Relaxed structures from a DFT study of the reaction O-H* + (O)2MoF4* → (O)3MoF3* + HF (later ligand exchange; following O-H* + MoF6 → O-MoF5* + HF and then O-H* + O-MoF5* → (O)2MoF4* + HF; the grafted Mo is bonded to two O and one OH of the surface) on hydroxylated α-Al2O3(0001), with 15.3 bridging OH per nm²

They can include metastable forms and reference structures, such as a clean host or a free molecule. Learned potentials proposed many of the starting structures, and made any amorphous part.

A slab (Al49F3H18MoO84), relaxed in r2SCAN+rVV10 with the first 35 atoms held:
155
Lattice="12.5758 0 0 -6.2879 10.891 0 0 0 22.5" pbc="T T F"
Al 0.001 0 6
Al 8.085 1.556 6
Al 3.594 3.112 6
Al -0.897 4.668 6
Al 7.187 6.224 6
Al 2.696 7.78 6
Al -1.796 9.335 6
O 11.002 0.59 6.137
O 1.299 1.069 6.137
O 3.871 1.453 6.137
O 6.511 2.146 6.137
O 9.383 2.625 6.137
O -0.621 3.009 6.137
O 2.019 3.702 6.137
O 4.892 4.181 6.137
O 7.464 4.565 6.137
O -2.472 5.258 6.137
O 0.401 5.737 6.137
O 2.972 6.121 6.137
O 5.612 6.814 6.137
O -4.091 7.293 6.137
O -1.519 7.677 6.137
O 1.121 8.369 6.137
O 3.994 8.848 6.137
O 6.565 9.233 6.137
O -3.37 9.925 6.137
O -0.498 10.404 6.137
O 2.074 10.788 6.137
Al 5.39 1.038 7.002
Al 0.899 2.594 7.002
Al 8.984 4.149 7.002
Al 4.492 5.705 7.002
Al 0.001 7.261 7.002
Al -4.49 8.817 7.002
Al 3.594 10.373 7.002
Al 2.694 0.517 7.283
Al 10.781 2.075 7.284
Al 6.291 3.63 7.279
Al 1.795 5.186 7.278
Al -2.694 6.743 7.282
Al 5.392 8.301 7.279
Al 0.898 9.855 7.281
O 4.278 0.065 8.28
O 6.792 0.559 8.277
O 9.6 0.935 8.281
O -0.216 1.623 8.281
O 2.296 2.118 8.279
O 5.109 2.489 8.278
O 7.867 3.177 8.286
O 10.38 3.669 8.281
O 0.617 4.045 8.281
O 3.377 4.732 8.279
O 5.889 5.226 8.278
O 8.696 5.596 8.282
O -1.116 6.289 8.277
O 1.401 6.782 8.273
O 4.206 7.155 8.278
O 6.968 7.844 8.273
O -3.092 8.338 8.276
O -0.284 8.712 8.276
O 2.484 9.403 8.282
O 4.992 9.894 8.283
O -4.774 10.269 8.277
Al 3.595 3.106 9.139
Al 7.187 6.229 9.143
Al 2.691 7.78 9.138
Al 0.006 0.004 9.163
Al 8.09 1.552 9.153
Al -0.901 4.667 9.152
Al -1.797 9.332 9.16
Al 5.385 1.027 9.611
Al 0.894 2.591 9.619
Al 8.982 4.152 9.623
Al 4.49 5.705 9.599
Al -0.01 7.271 9.608
Al -4.482 8.819 9.613
Al 3.602 10.376 9.618
O 0.216 5.635 10.444
O 1.314 8.264 10.449
O 6.564 9.449 10.448
O 8.372 0.125 10.468
O 11.189 0.476 10.476
O 1.111 0.967 10.466
O 3.862 1.674 10.454
O 6.695 2.026 10.469
O 9.192 2.526 10.483
O -0.616 3.24 10.47
O 2.211 3.605 10.482
O 4.7 4.073 10.458
O 7.434 4.776 10.475
O -2.289 5.148 10.472
O 2.969 6.333 10.459
O 5.794 6.705 10.459
O 8.294 7.18 10.452
O -1.518 7.904 10.463
O 3.817 8.721 10.477
O -3.179 9.813 10.464
O -0.669 10.298 10.463
Al 2.685 0.5 11.422
Al 10.795 2.082 11.41
Al 6.265 3.603 11.356
Al 1.774 5.204 11.356
Al -2.691 6.751 11.429
Al 5.423 8.305 11.35
Al 0.912 9.861 11.391
Al 8.082 1.587 11.73
Al 3.564 3.081 11.698
Al -0.898 4.702 11.724
Al 7.226 6.228 11.705
Al 2.665 7.802 11.7
Al -1.795 9.357 11.735
Al 12.569 0.002 11.752
O 6.967 0.452 12.624
O 9.61 1.125 12.589
O -0.428 1.53 12.629
O 2.428 2.009 12.597
O 5.1 2.683 12.567
O 7.651 3.155 12.581
O -2.027 3.589 12.61
O 0.664 4.24 12.569
O 3.305 4.7 12.617
O 5.937 5.184 12.617
O 8.713 5.828 12.612
O -1.292 6.225 12.605
O 1.558 6.662 12.562
H -0.557 6.858 12.629
O 4.2 7.218 12.625
O 6.776 7.756 12.56
O -2.959 8.252 12.573
O -0.248 8.885 12.561
O 2.297 9.309 12.615
O 5.112 9.733 12.571
H 3.061 9.908 12.646
O -4.762 10.481 12.603
O -2.196 10.886 12.606
H 4.836 0.615 12.653
H 0.345 2.116 12.693
H 8.923 4.889 12.723
H -4.545 9.54 12.69
H 7.349 0.135 13.447
H 9.812 1.346 13.497
H 2.678 1.667 13.46
H 5.125 2.969 13.491
H 7.334 3.113 13.485
H -1.698 3.35 13.479
H 0.797 4.512 13.479
H 1.786 6.526 13.491
H 6.564 7.638 13.495
H -2.804 7.939 13.467
H -0.099 9.085 13.485
H 5.321 9.522 13.483
Mo 4.484 5.703 13.603
F 4.782 4.191 14.774
F 3.036 6.167 14.788
F 5.614 6.692 14.799

A slab (Al49F3H18MoO84), relaxed in r2SCAN+rVV10 with the first 35 atoms held:
155
Lattice="12.5758 0 0 -6.2879 10.891 0 0 0 22.5" pbc="T T F"
Al 0.001 0 6
Al 8.085 1.556 6
Al 3.594 3.112 6
Al -0.897 4.668 6
Al 7.187 6.224 6
Al 2.696 7.78 6
Al -1.796 9.335 6
O 11.002 0.59 6.137
O 1.299 1.069 6.137
O 3.871 1.453 6.137
O 6.511 2.146 6.137
O 9.383 2.625 6.137
O -0.621 3.009 6.137
O 2.019 3.702 6.137
O 4.892 4.181 6.137
O 7.464 4.565 6.137
O -2.472 5.258 6.137
O 0.401 5.737 6.137
O 2.972 6.121 6.137
O 5.612 6.814 6.137
O -4.091 7.293 6.137
O -1.519 7.677 6.137
O 1.121 8.369 6.137
O 3.994 8.848 6.137
O 6.565 9.233 6.137
O -3.37 9.925 6.137
O -0.498 10.404 6.137
O 2.074 10.788 6.137
Al 5.39 1.038 7.002
Al 0.899 2.594 7.002
Al 8.984 4.149 7.002
Al 4.492 5.705 7.002
Al 0.001 7.261 7.002
Al -4.49 8.817 7.002
Al 3.594 10.373 7.002
Al 2.696 0.517 7.282
Al 10.779 2.076 7.284
Al 6.292 3.63 7.279
Al 1.795 5.186 7.278
Al -2.694 6.743 7.283
Al 5.392 8.3 7.279
Al 0.897 9.855 7.281
O 4.279 0.063 8.282
O 6.793 0.557 8.28
O 9.599 0.933 8.283
O -0.217 1.623 8.284
O 2.297 2.116 8.278
O 5.11 2.487 8.276
O 7.866 3.178 8.285
O 10.38 3.669 8.279
O 0.617 4.043 8.28
O 3.378 4.731 8.277
O 5.889 5.229 8.276
O 8.695 5.597 8.281
O -1.114 6.289 8.277
O 1.401 6.781 8.27
O 4.206 7.157 8.277
O 6.966 7.848 8.279
O -3.093 8.34 8.277
O -0.283 8.713 8.277
O 2.484 9.402 8.281
O 4.992 9.895 8.287
O -4.774 10.27 8.278
Al 3.599 3.104 9.135
Al 7.188 6.227 9.15
Al 2.689 7.779 9.134
Al 0.005 0.007 9.155
Al 8.089 1.555 9.159
Al -0.903 4.667 9.156
Al -1.794 9.331 9.163
Al 5.392 1.023 9.613
Al 0.895 2.597 9.617
Al 8.979 4.154 9.624
Al 4.491 5.701 9.597
Al -0.011 7.266 9.609
Al -4.483 8.819 9.611
Al 3.597 10.379 9.617
O 4.709 4.069 10.449
O 0.222 5.63 10.445
O 8.295 7.183 10.447
O 1.311 8.26 10.447
O 8.372 0.111 10.476
O 11.179 0.485 10.49
O 1.118 0.968 10.467
O 3.866 1.671 10.453
O 6.701 2.018 10.468
O 9.187 2.525 10.477
O -0.613 3.242 10.468
O 2.217 3.599 10.476
O 7.432 4.781 10.473
O -2.283 5.15 10.462
O 2.968 6.33 10.451
O 5.784 6.703 10.461
O -1.522 7.903 10.461
O 3.813 8.725 10.482
O 6.564 9.473 10.457
O -3.184 9.815 10.469
O -0.677 10.297 10.475
Al 5.419 8.309 11.338
Al 2.697 0.508 11.402
Al 10.783 2.12 11.424
Al 6.276 3.597 11.357
Al 1.784 5.189 11.365
Al -2.69 6.737 11.417
Al 0.909 9.852 11.398
Al 12.553 0.034 11.731
Al 8.099 1.571 11.741
Al 3.579 3.102 11.692
Al -0.884 4.708 11.735
Al 7.213 6.24 11.722
Al 2.654 7.764 11.69
Al -1.815 9.343 11.745
O 6.985 0.435 12.63
O -0.417 1.55 12.622
O 2.455 2.013 12.61
O 5.108 2.677 12.56
O 7.658 3.15 12.564
O -2.043 3.623 12.578
O 0.67 4.219 12.567
O 3.311 4.709 12.596
O 5.942 5.19 12.628
O 8.712 5.825 12.599
O -1.286 6.232 12.601
O 1.544 6.642 12.554
H -0.55 6.864 12.621
O 4.207 7.231 12.626
O 6.742 7.776 12.559
O -2.969 8.223 12.581
O -0.258 8.884 12.564
O 2.286 9.256 12.634
O 5.078 9.777 12.601
O -4.783 10.438 12.573
O -2.223 10.874 12.627
H 4.812 0.602 12.674
O 9.621 1.26 12.659
H 0.336 2.16 12.683
H 8.918 4.883 12.698
H 7.497 8.381 12.655
H 3.133 9.72 12.669
H 10.016 0.444 12.971
H 5.386 9.429 13.446
H 7.353 0.151 13.47
H 2.814 1.762 13.465
H 5.132 2.991 13.477
H 7.397 3.118 13.486
H -1.888 3.311 13.47
H 0.809 4.478 13.48
H 1.793 6.498 13.48
H -2.77 7.878 13.455
H -0.095 9.058 13.49
H -4.615 10.649 13.491
Mo 4.494 5.719 13.615
F 4.721 4.135 14.724
F 2.968 6.139 14.736
F 5.498 6.586 14.93

A slab (Al49F3H18MoO84), relaxed in r2SCAN+rVV10 with the first 35 atoms held:
155
Lattice="12.5758 0 0 -6.2879 10.891 0 0 0 22.5" pbc="T T F"
Al 0.001 0 6
Al 8.085 1.556 6
Al 3.594 3.112 6
Al -0.897 4.668 6
Al 7.187 6.224 6
Al 2.696 7.78 6
Al -1.796 9.335 6
O 11.002 0.59 6.137
O 1.299 1.069 6.137
O 3.871 1.453 6.137
O 6.511 2.146 6.137
O 9.383 2.625 6.137
O -0.621 3.009 6.137
O 2.019 3.702 6.137
O 4.892 4.181 6.137
O 7.464 4.565 6.137
O -2.472 5.258 6.137
O 0.401 5.737 6.137
O 2.972 6.121 6.137
O 5.612 6.814 6.137
O -4.091 7.293 6.137
O -1.519 7.677 6.137
O 1.121 8.369 6.137
O 3.994 8.848 6.137
O 6.565 9.233 6.137
O -3.37 9.925 6.137
O -0.498 10.404 6.137
O 2.074 10.788 6.137
Al 5.39 1.038 7.002
Al 0.899 2.594 7.002
Al 8.984 4.149 7.002
Al 4.492 5.705 7.002
Al 0.001 7.261 7.002
Al -4.49 8.817 7.002
Al 3.594 10.373 7.002
Al 2.695 0.517 7.282
Al 10.78 2.075 7.284
Al 6.291 3.63 7.279
Al 1.795 5.187 7.278
Al -2.694 6.743 7.283
Al 5.391 8.301 7.28
Al 0.897 9.854 7.281
O 4.277 0.064 8.281
O 6.79 0.557 8.279
O 9.599 0.935 8.282
O -0.216 1.623 8.284
O 2.296 2.117 8.28
O 5.108 2.488 8.276
O 7.867 3.176 8.286
O 10.38 3.667 8.28
O 0.616 4.043 8.281
O 3.376 4.732 8.277
O 5.89 5.228 8.276
O 8.695 5.595 8.281
O -1.116 6.289 8.277
O 1.4 6.782 8.272
O 4.206 7.157 8.276
O 6.967 7.846 8.277
O -3.092 8.34 8.276
O -0.284 8.713 8.278
O 2.484 9.403 8.282
O 4.992 9.895 8.284
O -4.772 10.271 8.276
Al 3.596 3.107 9.135
Al 7.187 6.227 9.148
Al 2.691 7.779 9.14
Al 0.007 0.004 9.159
Al 8.087 1.551 9.154
Al -0.902 4.667 9.152
Al -1.795 9.331 9.162
Al 5.385 1.026 9.611
Al 0.895 2.595 9.618
Al 8.979 4.151 9.621
Al 4.489 5.706 9.598
Al -0.008 7.269 9.61
Al -4.481 8.816 9.61
Al 3.597 10.376 9.619
O 4.703 4.072 10.447
O 0.22 5.631 10.445
O 8.3 7.176 10.445
O 1.313 8.266 10.449
O 6.572 9.468 10.448
O 8.366 0.123 10.469
O 11.184 0.481 10.48
O 1.111 0.969 10.476
O 3.86 1.673 10.453
O 6.694 2.025 10.467
O 9.187 2.525 10.483
O -0.615 3.235 10.473
O 2.211 3.606 10.478
O 7.432 4.775 10.475
O -2.284 5.142 10.466
O 2.97 6.339 10.454
O 5.788 6.7 10.462
O -1.521 7.901 10.463
O 3.82 8.724 10.477
O -3.184 9.813 10.468
O -0.681 10.299 10.472
Al 5.433 8.308 11.342
Al 2.69 0.508 11.403
Al 10.783 2.09 11.412
Al 6.264 3.604 11.355
Al 1.787 5.206 11.367
Al -2.689 6.734 11.417
Al 0.903 9.857 11.394
Al 12.54 0.015 11.746
Al 8.074 1.583 11.731
Al 3.568 3.104 11.692
Al -0.888 4.698 11.724
Al 7.218 6.229 11.72
Al 2.669 7.802 11.702
Al -1.82 9.343 11.744
O 6.958 0.449 12.627
O 9.606 1.125 12.587
O -0.435 1.538 12.642
O 2.447 2.016 12.611
O 5.1 2.68 12.558
O 7.65 3.152 12.582
O -2.032 3.594 12.604
O 0.667 4.233 12.572
O 3.306 4.711 12.597
O 5.94 5.183 12.625
O 8.718 5.815 12.599
O -1.287 6.219 12.602
O 1.554 6.668 12.558
H -0.548 6.848 12.622
O 4.207 7.226 12.634
O 6.757 7.753 12.561
O -2.968 8.218 12.582
O -0.264 8.886 12.562
O 2.29 9.307 12.616
O 5.116 9.728 12.58
O -4.778 10.439 12.571
O -2.227 10.874 12.627
H 4.811 0.599 12.674
H 0.328 2.139 12.687
H 8.917 4.874 12.709
H 7.51 8.359 12.661
H 3.055 9.905 12.658
H 7.34 0.13 13.448
H 5.389 9.399 13.441
H 9.809 1.326 13.499
H 2.807 1.763 13.465
H 5.111 2.997 13.475
H 7.322 3.108 13.482
H -1.722 3.362 13.482
H 0.809 4.51 13.479
H 1.802 6.516 13.483
H -2.765 7.875 13.455
H -0.097 9.059 13.488
H -4.602 10.627 13.492
Mo 4.495 5.718 13.615
F 4.719 4.122 14.719
F 2.97 6.13 14.743
F 5.503 6.57 14.937

A slab (Al49F3H18MoO84), relaxed in r2SCAN+rVV10 with the first 35 atoms held:
155
Lattice="12.5758 0 0 -6.2879 10.891 0 0 0 22.5" pbc="T T F"
Al 0.001 0 6
Al 8.085 1.556 6
Al 3.594 3.112 6
Al -0.897 4.668 6
Al 7.187 6.224 6
Al 2.696 7.78 6
Al -1.796 9.335 6
O 11.002 0.59 6.137
O 1.299 1.069 6.137
O 3.871 1.453 6.137
O 6.511 2.146 6.137
O 9.383 2.625 6.137
O -0.621 3.009 6.137
O 2.019 3.702 6.137
O 4.892 4.181 6.137
O 7.464 4.565 6.137
O -2.472 5.258 6.137
O 0.401 5.737 6.137
O 2.972 6.121 6.137
O 5.612 6.814 6.137
O -4.091 7.293 6.137
O -1.519 7.677 6.137
O 1.121 8.369 6.137
O 3.994 8.848 6.137
O 6.565 9.233 6.137
O -3.37 9.925 6.137
O -0.498 10.404 6.137
O 2.074 10.788 6.137
Al 5.39 1.038 7.002
Al 0.899 2.594 7.002
Al 8.984 4.149 7.002
Al 4.492 5.705 7.002
Al 0.001 7.261 7.002
Al -4.49 8.817 7.002
Al 3.594 10.373 7.002
Al 2.694 0.517 7.283
Al 10.781 2.075 7.284
Al 6.291 3.629 7.279
Al 1.795 5.186 7.278
Al -2.694 6.743 7.282
Al 5.392 8.301 7.279
Al 0.898 9.855 7.281
O 4.278 0.065 8.28
O 6.792 0.559 8.277
O 9.6 0.935 8.281
O -0.216 1.623 8.281
O 2.296 2.119 8.279
O 5.109 2.489 8.278
O 7.867 3.177 8.286
O 10.38 3.669 8.281
O 0.616 4.045 8.281
O 3.377 4.732 8.279
O 5.889 5.227 8.278
O 8.696 5.596 8.282
O -1.116 6.289 8.277
O 1.401 6.782 8.273
O 4.206 7.155 8.278
O 6.968 7.844 8.273
O -3.092 8.338 8.276
O -0.284 8.712 8.276
O 2.484 9.403 8.282
O 4.992 9.894 8.283
O -4.774 10.269 8.277
Al 3.595 3.106 9.139
Al 7.187 6.229 9.142
Al 2.691 7.78 9.138
Al 0.006 0.004 9.163
Al 8.09 1.552 9.153
Al -0.901 4.667 9.152
Al -1.796 9.332 9.16
Al 5.385 1.027 9.611
Al 0.894 2.591 9.619
Al 8.982 4.152 9.622
Al 4.49 5.705 9.599
Al -0.01 7.271 9.608
Al -4.482 8.819 9.613
Al 3.602 10.376 9.618
O 0.216 5.635 10.444
O 1.314 8.264 10.448
O 6.564 9.449 10.447
O 8.372 0.125 10.468
O 11.189 0.476 10.476
O 1.111 0.967 10.466
O 3.862 1.674 10.453
O 6.696 2.026 10.468
O 9.192 2.526 10.483
O -0.616 3.24 10.47
O 2.211 3.605 10.482
O 4.7 4.073 10.458
O 7.434 4.776 10.475
O -2.288 5.148 10.472
O 2.969 6.333 10.459
O 5.794 6.705 10.459
O 8.294 7.18 10.452
O -1.518 7.904 10.463
O 3.817 8.721 10.477
O -3.179 9.814 10.464
O -0.668 10.298 10.462
Al 5.423 8.305 11.35
Al 2.685 0.5 11.422
Al 10.795 2.082 11.41
Al 6.265 3.603 11.355
Al 1.775 5.203 11.356
Al -2.691 6.751 11.429
Al 0.912 9.861 11.391
Al 8.082 1.587 11.73
Al 3.564 3.082 11.698
Al -0.897 4.702 11.724
Al 7.226 6.228 11.705
Al 2.665 7.801 11.7
Al -1.795 9.358 11.735
Al 12.569 0.002 11.752
O 6.967 0.452 12.624
O 9.611 1.125 12.588
O -0.428 1.53 12.629
O 2.428 2.009 12.597
O 5.1 2.683 12.566
O 7.652 3.155 12.581
O -2.028 3.59 12.609
O 0.664 4.239 12.569
O 3.305 4.7 12.617
O 5.938 5.184 12.617
O 8.713 5.828 12.612
O -1.292 6.225 12.605
O 1.558 6.662 12.562
H -0.557 6.858 12.629
O 4.2 7.217 12.625
O 6.776 7.756 12.56
O -2.959 8.252 12.573
O -0.248 8.885 12.561
O 2.297 9.309 12.615
O 5.112 9.733 12.571
H 3.061 9.909 12.645
O -4.761 10.481 12.603
O -2.196 10.886 12.606
H 4.836 0.615 12.652
H 0.344 2.116 12.694
H 8.924 4.889 12.722
H -4.545 9.54 12.69
H 7.346 0.136 13.448
H 9.815 1.339 13.497
H 2.679 1.667 13.46
H 5.125 2.969 13.491
H 7.335 3.114 13.485
H -1.701 3.351 13.479
H 0.796 4.512 13.479
H 1.785 6.527 13.491
H 6.565 7.639 13.495
H -2.804 7.939 13.466
H -0.1 9.085 13.484
H 5.322 9.521 13.483
Mo 4.485 5.703 13.604
F 4.782 4.189 14.773
F 3.036 6.164 14.789
F 5.616 6.692 14.799

A slab (Al49F3H18MoO84), relaxed in r2SCAN+rVV10 with the first 35 atoms held:
155
Lattice="12.5758 0 0 -6.2879 10.891 0 0 0 22.5" pbc="T T F"
Al 0.001 0 6
Al 8.085 1.556 6
Al 3.594 3.112 6
Al -0.897 4.668 6
Al 7.187 6.224 6
Al 2.696 7.78 6
Al -1.796 9.335 6
O 11.002 0.59 6.137
O 1.299 1.069 6.137
O 3.871 1.453 6.137
O 6.511 2.146 6.137
O 9.383 2.625 6.137
O -0.621 3.009 6.137
O 2.019 3.702 6.137
O 4.892 4.181 6.137
O 7.464 4.565 6.137
O -2.472 5.258 6.137
O 0.401 5.737 6.137
O 2.972 6.121 6.137
O 5.612 6.814 6.137
O -4.091 7.293 6.137
O -1.519 7.677 6.137
O 1.121 8.369 6.137
O 3.994 8.848 6.137
O 6.565 9.233 6.137
O -3.37 9.925 6.137
O -0.498 10.404 6.137
O 2.074 10.788 6.137
Al 5.39 1.038 7.002
Al 0.899 2.594 7.002
Al 8.984 4.149 7.002
Al 4.492 5.705 7.002
Al 0.001 7.261 7.002
Al -4.49 8.817 7.002
Al 3.594 10.373 7.002
Al 2.696 0.516 7.281
Al 10.78 2.074 7.283
Al 6.29 3.631 7.278
Al 1.795 5.189 7.277
Al -2.694 6.743 7.283
Al 5.392 8.3 7.282
Al 0.899 9.853 7.283
O 4.277 0.064 8.287
O 6.79 0.559 8.284
O 9.598 0.934 8.284
O -0.214 1.619 8.284
O 2.301 2.112 8.279
O 5.106 2.484 8.272
O 7.864 3.174 8.286
O 10.378 3.665 8.28
O 0.613 4.041 8.277
O 3.374 4.738 8.268
O 5.892 5.23 8.272
O 8.697 5.596 8.278
O -1.115 6.289 8.275
O 1.401 6.784 8.275
O 4.207 7.159 8.278
O 6.971 7.848 8.276
O -3.09 8.341 8.276
O -0.282 8.713 8.28
O 2.482 9.403 8.288
O 4.991 9.895 8.284
O -4.772 10.271 8.279
Al 3.597 3.118 9.119
Al -0.903 4.666 9.147
Al 8.088 1.553 9.155
Al 7.189 6.228 9.151
Al 2.694 7.779 9.155
Al -1.795 9.328 9.164
Al -6.284 10.888 9.158
Al 5.389 1.02 9.611
Al 0.89 2.587 9.614
Al 8.978 4.153 9.619
Al 4.498 5.717 9.599
Al -0.004 7.269 9.609
Al -4.486 8.819 9.614
Al 3.594 10.371 9.624
O 4.701 4.068 10.417
O 0.219 5.631 10.442
O 8.31 7.184 10.446
O 8.356 0.125 10.474
O 11.18 0.483 10.479
O 1.118 0.967 10.477
O 3.885 1.666 10.483
O 6.664 2.033 10.488
O 9.173 2.525 10.486
O -0.622 3.23 10.468
O 2.206 3.593 10.455
O 7.448 4.781 10.465
O -2.28 5.14 10.46
O 2.981 6.341 10.458
O 5.802 6.709 10.455
O -1.519 7.897 10.461
O 1.316 8.25 10.467
O 3.819 8.732 10.488
O 6.568 9.466 10.458
O -3.183 9.812 10.475
O -0.679 10.289 10.473
Al 1.777 5.207 11.346
Al 2.696 0.497 11.413
Al 10.772 2.084 11.412
Al 6.263 3.641 11.356
Al -2.68 6.728 11.417
Al 5.42 8.292 11.383
Al 0.905 9.842 11.398
Al 12.546 0.022 11.734
Al 8.056 1.582 11.73
Al 3.568 3.08 11.659
Al -0.895 4.687 11.718
Al 7.232 6.268 11.723
Al 2.691 7.78 11.736
Al -1.815 9.331 11.745
O 3.221 4.682 12.517
O 6.914 0.456 12.617
O 9.589 1.117 12.586
O -0.438 1.541 12.637
O 2.472 1.999 12.617
O 7.602 3.111 12.616
O -2.049 3.588 12.595
O 0.657 4.216 12.56
O 6.021 5.182 12.554
O 8.727 5.818 12.594
O -1.28 6.208 12.602
O 1.576 6.643 12.603
H -0.533 6.826 12.634
O 4.237 7.249 12.637
O 6.781 7.781 12.584
O -2.962 8.21 12.583
H 7.535 8.39 12.65
O -0.26 8.872 12.561
O 2.285 9.31 12.627
O 5.136 9.756 12.612
O -4.775 10.444 12.582
O -2.214 10.861 12.641
H 4.863 0.53 12.711
H 0.309 2.16 12.685
H 8.904 4.874 12.72
H 3.034 9.929 12.662
O 5.003 3.077 12.769
H 2.895 1.757 13.447
H 7.117 2.947 13.43
H 5.528 9.484 13.447
H 7.251 0.166 13.469
H 9.78 1.337 13.497
H -1.759 3.367 13.482
H 0.79 4.521 13.46
H 1.956 6.392 13.459
H 4.351 7.633 13.513
H -2.767 7.867 13.458
H -0.078 9.005 13.491
H -4.611 10.685 13.494
Mo 4.622 4.863 13.67
F 3.179 5.695 14.684
F 5.544 6.079 14.771
F 4.733 3.701 15.11
